Relaxed surfaces of MgS (F-43m)

Miller indices refer to the conventional cell with roughly a = 5.6 Å. A slab's termination, or an adsorbate's site, needn't be the most stable one. Unless it was free, the lattice is the bulk crystal's, which may come from another functional.

A (310) slab (30 Mg and 30 S atoms), relaxed in r2SCAN+rVV10:
60
Lattice="10.5643 0 0 4.5276 9.5449 0 0 0 26.8198" pbc="T T F"
S 12.067 5.591 7.105
S 4.643 2.1 7.161
Mg 3.339 4.113 7.73
Mg 4.486 8.091 7.673
S 5.243 5.671 7.886
S 13.112 9.427 7.877
Mg 10.892 4.006 8.329
Mg 6.235 3.4 8.425
Mg 4.127 0.203 8.518
Mg 12.071 7.417 8.745
S 8.644 3.833 8.971
S 6.351 8.884 8.985
S 2.088 3.114 9.736
S 9.839 7.871 9.701
Mg 8.45 1.455 9.757
Mg 5.476 6.738 10.04
S 6.134 1.968 10.598
Mg 9.001 5.701 10.627
S 13.654 6.903 10.688
Mg 1.521 0.977 10.752
Mg 2.305 4.742 11.534
Mg 9.947 9.393 11.635
S 9.861 1.095 11.697
S 6.854 5.821 11.724
S 3.113 0.155 12.448
Mg 6.107 3.6 12.448
S 10.587 4.996 12.407
Mg 13.632 8.483 12.537
S 3.827 3.949 13.29
Mg 9.805 2.876 13.384
Mg 6.82 7.595 13.384
S 11.398 8.737 13.478
Mg 3.099 1.822 14.232
Mg 10.736 6.528 14.321
S 4.567 7.756 14.32
S 7.554 3.078 14.361
S 8.408 6.804 15.045
S 11.39 2.062 15.072
Mg 3.855 5.541 15.134
Mg 6.805 0.907 15.235
Mg 10.543 0.002 16.017
S 4.517 1.124 16.081
Mg 7.597 4.813 16.142
S 12.199 5.803 16.17
Mg 8.171 8.443 16.728
S 8.369 0.405 17.033
Mg 11.669 3.491 17.011
S 5.277 4.985 17.068
S 9.438 4.335 17.797
S 5.856 8.572 17.784
Mg 4.731 2.775 18.024
Mg 10.861 6.326 18.344
Mg 4.089 6.86 18.25
Mg 8.318 2.378 18.439
S 2.468 2.695 18.891
S 9.235 8.196 18.883
Mg 11.459 9.248 19.039
Mg 2.845 0.371 19.095
S 12.718 7.207 19.608
S 6.382 1.995 19.664

A (210) slab (24 Mg and 24 S atoms), relaxed in r2SCAN+rVV10:
48
Lattice="5.6469 0 0 0 12.6268 0 0 0 29.4721" pbc="T T F"
S 4.112 2.187 7.33
Mg 1.803 2.265 8.064
Mg 4.834 0.15 8.306
S 4.011 10.568 8.307
S 1.433 4.548 8.443
Mg 3.87 4.295 8.711
Mg 5.347 8.847 9.248
S 1.244 0.47 9.566
S 4.367 6.698 9.641
Mg 2.724 11.225 10.244
Mg 0.396 5.099 10.543
S 1.41 9.303 10.9
S 4.41 3.298 10.985
Mg 2.963 7.454 11.503
Mg 0.064 1.333 11.559
S 4.255 12.007 12.071
S 1.619 5.708 12.476
Mg 0.041 10.121 12.783
Mg 3.002 3.764 12.902
S 4.319 8.201 13.395
S 1.511 1.89 13.474
Mg 2.954 0.002 14.057
Mg 0.041 6.344 14.215
S 1.514 10.747 14.62
S 4.337 4.405 14.852
Mg 2.865 8.808 15.257
Mg 0.131 2.523 15.415
S 4.334 0.635 15.998
S 1.495 6.951 16.077
Mg 0.179 11.388 16.57
Mg 2.864 5.031 16.689
S 4.443 9.444 16.996
S 1.432 3.145 17.401
Mg 2.888 1.193 17.913
Mg 0.139 7.698 17.969
S 1.586 11.854 18.487
S 4.233 5.849 18.572
Mg 3.22 10.053 18.929
Mg 5.548 3.928 19.228
S 1.543 8.454 19.831
S 4.067 2.055 19.906
Mg 2.523 6.305 20.225
Mg 1.047 10.857 20.761
S 4.256 10.604 21.029
Mg 2.01 2.375 21.166
S 1.187 4.584 21.165
Mg 4.626 0.26 21.408
S 1.289 0.338 22.142

A (221) slab (30 Mg and 30 S atoms), relaxed in r2SCAN+rVV10 with the first 26 atoms held:
60
Lattice="7.9859 0 0 0 11.9788 0 0 0 28.4371" pbc="T T F"
S 0 5.989 11.395
S 3.993 5.989 11.395
Mg 1.996 4.658 11.866
Mg 5.989 4.658 11.866
S 1.996 9.317 12.336
S 5.989 9.317 12.336
Mg 0 7.986 12.807
Mg 3.993 7.986 12.807
S 0 0.665 13.277
S 3.993 0.665 13.277
Mg 1.996 11.313 13.748
Mg 5.989 11.313 13.748
S 1.996 3.993 14.219
S 5.989 3.993 14.219
Mg 0 2.662 14.689
Mg 3.993 2.662 14.689
S 0 7.32 15.16
S 3.993 7.32 15.16
Mg 1.996 5.989 15.63
Mg 5.989 5.989 15.63
S 1.996 10.648 16.101
S 5.989 10.648 16.101
Mg 0 9.317 16.571
Mg 3.993 9.317 16.571
S 0 1.996 17.042
S 3.993 1.996 17.042
S 0.001 4.642 7.549
S 3.994 4.755 7.577
Mg 0.001 9.377 7.945
Mg 2.018 3.739 8.351
Mg 5.969 3.739 8.351
S 1.904 8.082 8.528
S 6.083 8.082 8.527
Mg 3.994 6.745 8.943
Mg 0 6.543 9.029
S 0.001 11.258 9.391
S 3.994 11.387 9.396
Mg 2.125 10.076 10.036
Mg 5.863 10.075 10.036
S 1.992 2.628 10.479
S 5.994 2.628 10.479
Mg 0 1.277 10.881
Mg 3.993 1.26 10.89
Mg 1.987 0.688 17.543
Mg 5.977 0.681 17.543
S 2.226 5.181 17.843
S 6.208 5.23 17.815
Mg 4.265 3.998 18.488
Mg 0.187 4.069 18.529
S 7.684 8.53 18.947
S 3.783 8.428 19.018
Mg 1.622 7.068 19.267
Mg 5.714 6.857 19.52
Mg 3.894 10.71 19.808
Mg 7.872 10.769 19.803
S 1.908 0.02 19.892
S 5.87 0.025 19.888
S 4.686 4.832 20.809
S 0.386 5.39 20.767
Mg 2.483 4.701 21.292
